Relaxed structures: BaSr2AlO4F

In BaSr2AlO4F, one Al atom in 4 was replaced by Zn or Ge. All runs used one cell of 36 atoms, in which the atoms and the lattice relaxed.

BaSr2AlO4F (I4/mcm), relaxed in r2SCAN:
{"group": "I4/mcm", "cell": {"a": 6.901, "c": 11.206}, "sites": [["Al", "4b", 0, 0.5, 0.25], ["Ba", "4a", 0, 0, 0.25], ["F", "4c", 0, 0, 0], ["O", "16l", 0.1385, 0.3615, 0.1465], ["Sr", "8h", 0.1688, 0.3312, 0.5]]}

Zn substituting for Al in BaSr2AlO4F (I4/mcm), 1 in 4, spin-polarized, relaxed in r2SCAN:
{"group": "P-42m", "cell": {"a": 6.89, "c": 11.333}, "sites": [["Al", "1a", 0, 0, 0], ["Al", "1b", 0.5, 0.5, 0.5], ["Al", "1c", 0, 0, 0.5], ["Ba", "2e", 0, 0.5, 0], ["Ba", "2f", 0, 0.5, 0.5], ["F", "4m", 0, 0.5, 0.2517], ["O", "4n", 0.1382, 0.1382, 0.6028], ["O", "4n", 0.1396, 0.1396, 0.898], ["O", "4n", 0.3578, 0.3578, 0.1163], ["O", "4n", 0.3608, 0.3608, 0.3983], ["Sr", "4n", 0.1677, 0.1677, 0.2538], ["Sr", "4n", 0.3316, 0.3316, 0.7489], ["Zn", "1d", 0.5, 0.5, 0]]}

Zn substituting for Al in BaSr2AlO4F (I4/mcm), 1 in 4, spin-polarized, relaxed in PBEsol:
{"group": "P-42m", "cell": {"a": 6.831, "c": 11.287}, "sites": [["Al", "1a", 0, 0, 0], ["Al", "1b", 0.5, 0.5, 0.5], ["Al", "1c", 0, 0, 0.5], ["Ba", "2e", 0, 0.5, 0], ["Ba", "2f", 0, 0.5, 0.5], ["F", "4m", 0, 0.5, 0.2517], ["O", "4n", 0.1398, 0.1398, 0.6035], ["O", "4n", 0.141, 0.141, 0.8972], ["O", "4n", 0.3562, 0.3562, 0.1164], ["O", "4n", 0.3593, 0.3593, 0.3976], ["Sr", "4n", 0.1677, 0.1677, 0.2535], ["Sr", "4n", 0.3319, 0.3319, 0.7495], ["Zn", "1d", 0.5, 0.5, 0]]}

Zn substituting for Al in BaSr2AlO4F (I4/mcm), 1 in 4, spin-polarized, relaxed in r2SCAN+D3(BJ)-ATM:
{"group": "P-42m", "cell": {"a": 6.866, "c": 11.302}, "sites": [["Al", "1a", 0, 0, 0], ["Al", "1b", 0.5, 0.5, 0.5], ["Al", "1c", 0, 0, 0.5], ["Ba", "2e", 0, 0.5, 0], ["Ba", "2f", 0, 0.5, 0.5], ["F", "4m", 0, 0.5, 0.2517], ["O", "4n", 0.1386, 0.1386, 0.6028], ["O", "4n", 0.1398, 0.1398, 0.8979], ["O", "4n", 0.3573, 0.3573, 0.1162], ["O", "4n", 0.3606, 0.3606, 0.3982], ["Sr", "4n", 0.1674, 0.1674, 0.2537], ["Sr", "4n", 0.3318, 0.3318, 0.7492], ["Zn", "1d", 0.5, 0.5, 0]]}

Ge substituting for Al in BaSr2AlO4F (I4/mcm), 1 in 4, spin-polarized, relaxed in r2SCAN:
{"group": "P-42m", "cell": {"a": 6.916, "c": 11.333}, "sites": [["Al", "1a", 0, 0, 0], ["Al", "1b", 0.5, 0.5, 0.5], ["Al", "1c", 0, 0, 0.5], ["Ba", "2e", 0, 0.5, 0], ["Ba", "2f", 0, 0.5, 0.5], ["F", "4m", 0, 0.5, 0.2522], ["Ge", "1d", 0.5, 0.5, 0], ["O", "4n", 0.1382, 0.1382, 0.6023], ["O", "4n", 0.1389, 0.1389, 0.8972], ["O", "4n", 0.3561, 0.3561, 0.1155], ["O", "4n", 0.3614, 0.3614, 0.3981], ["Sr", "4n", 0.1667, 0.1667, 0.2538], ["Sr", "4n", 0.3304, 0.3304, 0.747]]}

Ge substituting for Al in BaSr2AlO4F (I4/mcm), 1 in 4, spin-polarized, relaxed in PBEsol:
{"group": "P-42m", "cell": {"a": 6.859, "c": 11.295}, "sites": [["Al", "1a", 0, 0, 0], ["Al", "1b", 0.5, 0.5, 0.5], ["Al", "1c", 0, 0, 0.5], ["Ba", "2e", 0, 0.5, 0], ["Ba", "2f", 0, 0.5, 0.5], ["F", "4m", 0, 0.5, 0.2524], ["Ge", "1d", 0.5, 0.5, 0], ["O", "4n", 0.1396, 0.1396, 0.6031], ["O", "4n", 0.1404, 0.1404, 0.8965], ["O", "4n", 0.3549, 0.3549, 0.1157], ["O", "4n", 0.3599, 0.3599, 0.3972], ["Sr", "4n", 0.1665, 0.1665, 0.2538], ["Sr", "4n", 0.3306, 0.3306, 0.7471]]}

Ge substituting for Al in BaSr2AlO4F (I4/mcm), 1 in 4, spin-polarized, relaxed in r2SCAN+D3(BJ)-ATM:
{"group": "P-42m", "cell": {"a": 6.893, "c": 11.306}, "sites": [["Al", "1a", 0, 0, 0], ["Al", "1b", 0.5, 0.5, 0.5], ["Al", "1c", 0, 0, 0.5], ["Ba", "2e", 0, 0.5, 0], ["Ba", "2f", 0, 0.5, 0.5], ["F", "4m", 0, 0.5, 0.2521], ["Ge", "1d", 0.5, 0.5, 0], ["O", "4n", 0.1385, 0.1385, 0.6024], ["O", "4n", 0.1393, 0.1393, 0.8972], ["O", "4n", 0.3559, 0.3559, 0.1155], ["O", "4n", 0.361, 0.361, 0.398], ["Sr", "4n", 0.1665, 0.1665, 0.2537], ["Sr", "4n", 0.3306, 0.3306, 0.747]]}
